Relaxed structures: I41md TaP(101) on Fm-3m Ag(111)

3 cells of TaP(101) on 8 of Ag(111), with [13-1] along [2-31]; the film is strained by +0.5% and −2.3% in the plane and +0.8% along its normal. The learned potential PET-MAD placed the film on the substrate, for up to three pairs of terminations. DFT then relaxed up to 6 Å on each side of the interface, with the rest of the substrate held and the rest of the film rigid, and the same atoms of each slab alone.

The interface (40 Ag, 24 P and 24 Ta atoms), relaxed in r2SCAN+rVV10:
88
Lattice="-1.4434 7.5003 0 -7.2172 -2.5001 0 0 0 38.4" pbc="T T F"
Ag -7.216 -0.834 7.511
Ag -4.329 -0.834 7.511
Ag -5.772 1.666 7.511
Ag -2.886 1.666 7.511
Ag -7.216 4.166 7.511
Ag -4.329 4.166 7.511
Ag -1.442 4.166 7.511
Ag -2.886 6.666 7.511
Ag -5.773 -0.004 9.87
Ag -2.886 -0.004 9.87
Ag -7.216 2.496 9.87
Ag -4.329 2.496 9.87
Ag -1.442 2.496 9.87
Ag -5.773 4.996 9.87
Ag -2.886 4.996 9.87
Ag -1.442 7.497 9.87
Ag -5.774 -1.667 12.22
Ag -7.217 0.833 12.22
Ag -4.33 0.833 12.22
Ag -1.443 0.833 12.22
Ag -5.774 3.333 12.22
Ag -2.887 3.333 12.22
Ag -4.33 5.834 12.22
Ag -1.443 5.834 12.22
Ag -7.188 -0.802 14.505
Ag -7.194 4.126 14.513
Ag -4.283 4.13 14.509
Ag -1.418 4.19 14.531
Ag -2.905 6.69 14.523
Ag -4.323 -0.814 14.605
Ag -2.905 1.62 14.557
Ag -5.794 1.665 14.657
Ag -7.189 -2.484 16.71
Ag -1.452 2.508 16.754
Ag -5.722 4.948 16.758
Ag -2.822 5.083 16.84
Ag -4.297 2.482 16.9
Ag -5.745 -0.009 17.119
Ag -2.946 -0.146 17.302
Ag -7.282 2.357 17.31
P -2.676 1.869 18.918
P -5.623 3.571 18.92
P -7.01 -2.236 19.08
Ta -4.684 -1.542 19.472
Ta -7.575 0.127 19.469
Ta -3.271 4.238 19.452
Ta -1.925 -0.107 20.244
Ta -4.829 1.545 20.175
Ta -7.708 3.233 20.249
P -1.623 3.783 21.25
P -4.492 5.438 21.248
P -5.941 -0.382 21.266
P -3.181 1.084 22.049
P -6.05 2.741 22.052
P -1.728 6.916 22.084
Ta -0.839 1.799 22.599
Ta -3.72 3.463 22.601
Ta -6.602 5.127 22.599
Ta -5.283 0.757 23.39
Ta -0.952 4.92 23.39
Ta -3.844 6.59 23.389
P -6.411 -1.199 24.472
P -2.081 2.967 24.472
P -4.968 4.634 24.472
P -3.638 0.275 25.257
P -6.525 1.942 25.257
P -2.194 6.109 25.257
Ta -1.304 0.982 25.802
Ta -4.191 2.648 25.802
Ta -7.078 4.315 25.802
Ta -5.739 -0.033 26.599
Ta -1.408 4.134 26.599
Ta -4.295 5.8 26.599
P -6.875 -2.004 27.625
P -2.545 2.163 27.625
P -5.432 3.83 27.625
P -4.094 -0.518 28.522
P -6.981 1.148 28.522
P -2.65 5.315 28.522
Ta -1.736 0.233 29.039
Ta -4.623 1.9 29.039
Ta -7.51 3.567 29.039
Ta -6.255 -0.928 29.66
Ta -1.924 3.239 29.66
Ta -4.811 4.905 29.66
P -2.951 1.475 30.904
P -5.838 3.141 30.904
P -1.507 7.308 30.904

The strained slab of I41md TaP(101) alone (24 P and 24 Ta atoms), relaxed in r2SCAN+rVV10:
48
Lattice="-1.4434 7.5003 0 -7.2172 -2.5001 0 0 0 25.6" pbc="T T F"
P -7.041 -2.288 6.79
P -2.711 1.879 6.79
P -5.598 3.546 6.79
Ta -4.745 -1.644 7.427
Ta -7.632 0.023 7.426
Ta -3.302 4.19 7.427
Ta -1.92 -0.085 8.129
Ta -4.807 1.582 8.129
Ta -7.694 3.249 8.129
P -5.933 -0.369 9.174
P -1.603 3.798 9.174
P -4.49 5.465 9.174
P -3.171 1.082 9.979
P -6.058 2.749 9.979
P -1.728 6.916 9.979
Ta -0.834 1.797 10.507
Ta -3.72 3.464 10.507
Ta -6.607 5.131 10.507
Ta -5.286 0.754 11.307
Ta -0.956 4.921 11.307
Ta -3.842 6.587 11.307
P -6.412 -1.199 12.391
P -2.081 2.968 12.391
P -4.968 4.635 12.391
P -3.638 0.276 13.176
P -6.525 1.943 13.176
P -2.195 6.109 13.176
Ta -1.305 0.982 13.721
Ta -4.192 2.649 13.721
Ta -7.079 4.315 13.721
Ta -5.739 -0.033 14.518
Ta -1.409 4.134 14.518
Ta -4.296 5.801 14.518
P -6.876 -2.003 15.543
P -2.546 2.163 15.543
P -5.432 3.83 15.543
P -4.094 -0.518 16.44
P -6.981 1.149 16.44
P -2.651 5.316 16.44
Ta -1.737 0.234 16.958
Ta -4.624 1.9 16.958
Ta -7.511 3.567 16.958
Ta -6.255 -0.928 17.578
Ta -1.925 3.239 17.578
Ta -4.811 4.905 17.578
P -2.951 1.475 18.822
P -5.838 3.142 18.822
P -1.508 7.309 18.822

The interface (40 Ag, 24 P and 24 Ta atoms), relaxed in r2SCAN+rVV10:
88
Lattice="-1.4434 7.5003 0 -7.2172 -2.5001 0 0 0 36" pbc="T T F"
Ag -7.216 -0.834 6.574
Ag -4.329 -0.834 6.574
Ag -5.772 1.666 6.574
Ag -2.886 1.666 6.574
Ag -7.216 4.166 6.574
Ag -4.329 4.166 6.574
Ag -1.442 4.166 6.574
Ag -2.886 6.666 6.574
Ag -5.773 -0.004 8.934
Ag -2.886 -0.004 8.934
Ag -7.216 2.496 8.934
Ag -4.329 2.496 8.934
Ag -1.442 2.496 8.934
Ag -5.773 4.996 8.934
Ag -2.886 4.996 8.934
Ag -1.442 7.497 8.934
Ag -5.774 -1.667 11.283
Ag -7.217 0.833 11.283
Ag -4.33 0.833 11.283
Ag -1.443 0.833 11.283
Ag -5.774 3.333 11.283
Ag -2.887 3.333 11.283
Ag -4.33 5.834 11.283
Ag -1.443 5.834 11.283
Ag -2.843 1.709 13.55
Ag -2.818 6.637 13.543
Ag -4.362 -0.874 13.586
Ag -5.742 1.643 13.616
Ag -7.164 4.139 13.631
Ag -4.296 4.21 13.625
Ag -7.214 -0.814 13.672
Ag -1.413 4.136 13.69
Ag -2.85 0.007 15.666
Ag -7.145 -2.47 15.907
Ag -4.251 2.551 15.867
Ag -5.744 -0.046 16.049
Ag -7.16 2.433 15.997
Ag -5.705 5.024 16.049
Ag -2.856 5.001 16.045
Ag -1.436 2.462 16.294
P -5.491 1.8 17.917
P -1.242 6.008 17.923
P -2.642 0.138 17.998
P -7.112 -0.925 18.602
P -2.773 3.242 18.603
P -5.677 4.896 18.623
Ta -4.78 -0.216 19.231
Ta -7.651 1.469 19.192
Ta -3.335 5.612 19.242
Ta -1.981 1.29 20.016
Ta -4.878 2.948 20
Ta -7.761 4.611 20.004
P -3.11 -0.659 21.084
P -6.007 1.005 21.069
P -1.658 5.16 21.072
P -0.336 0.797 21.875
P -3.231 2.47 21.874
P -6.112 4.138 21.872
Ta -5.222 -0.985 22.408
Ta -0.892 3.174 22.409
Ta -3.774 4.846 22.407
Ta -2.454 0.477 23.209
Ta -5.341 2.143 23.209
Ta -8.227 3.81 23.209
P -6.466 0.18 24.286
P -2.136 4.347 24.286
P -5.023 6.014 24.286
P -0.838 -0.064 25.081
P -3.725 1.603 25.081
P -6.612 3.269 25.081
Ta -5.709 -1.837 25.571
Ta -1.379 2.33 25.571
Ta -4.265 3.996 25.571
Ta -2.925 -0.349 26.454
Ta -5.812 1.318 26.454
Ta -1.482 5.485 26.454
P -6.966 -0.682 27.367
P -2.635 3.484 27.367
P -5.522 5.151 27.367
P -4.171 0.829 28.448
P -7.058 2.495 28.448
P -2.728 6.662 28.448
Ta -1.781 1.634 28.767
Ta -4.668 3.3 28.767
Ta -7.555 4.967 28.767
Ta -6.417 0.281 29.436
Ta -2.086 4.448 29.436
Ta -4.973 6.115 29.436

The strained slab of I41md TaP(101) alone (24 P and 24 Ta atoms), relaxed in r2SCAN+rVV10:
48
Lattice="-1.4434 7.5003 0 -7.2172 -2.5001 0 0 0 25.6" pbc="T T F"
P -2.578 0.241 7.022
P -5.465 1.908 7.022
P -8.352 3.575 7.022
P -7.071 -0.873 7.769
P -2.741 3.293 7.769
P -5.628 4.96 7.769
Ta -4.72 -0.134 8.322
Ta -7.606 1.532 8.322
Ta -3.276 5.699 8.322
Ta -1.953 1.324 9.1
Ta -4.84 2.991 9.1
Ta -7.727 4.658 9.1
P -3.082 -0.631 10.198
P -5.969 1.035 10.198
P -1.638 5.202 10.198
P -0.314 0.831 11.002
P -3.2 2.498 11.002
P -6.087 4.164 11.002
Ta -5.194 -0.957 11.562
Ta -0.863 3.21 11.562
Ta -3.75 4.876 11.562
Ta -2.421 0.519 12.352
Ta -5.308 2.185 12.352
Ta -8.194 3.852 12.352
P -6.433 0.222 13.429
P -2.103 4.389 13.429
P -4.989 6.056 13.429
P -0.805 -0.022 14.223
P -3.692 1.645 14.223
P -6.579 3.311 14.223
Ta -5.676 -1.795 14.714
Ta -1.345 2.372 14.714
Ta -4.232 4.038 14.714
Ta -2.892 -0.307 15.597
Ta -5.779 1.36 15.597
Ta -1.449 5.527 15.597
P -6.933 -0.641 16.51
P -2.602 3.526 16.51
P -5.489 5.193 16.51
P -4.138 0.871 17.59
P -7.025 2.537 17.59
P -2.694 6.704 17.59
Ta -1.748 1.675 17.91
Ta -4.635 3.342 17.91
Ta -7.521 5.009 17.91
Ta -6.383 0.323 18.579
Ta -2.053 4.49 18.579
Ta -4.94 6.157 18.579
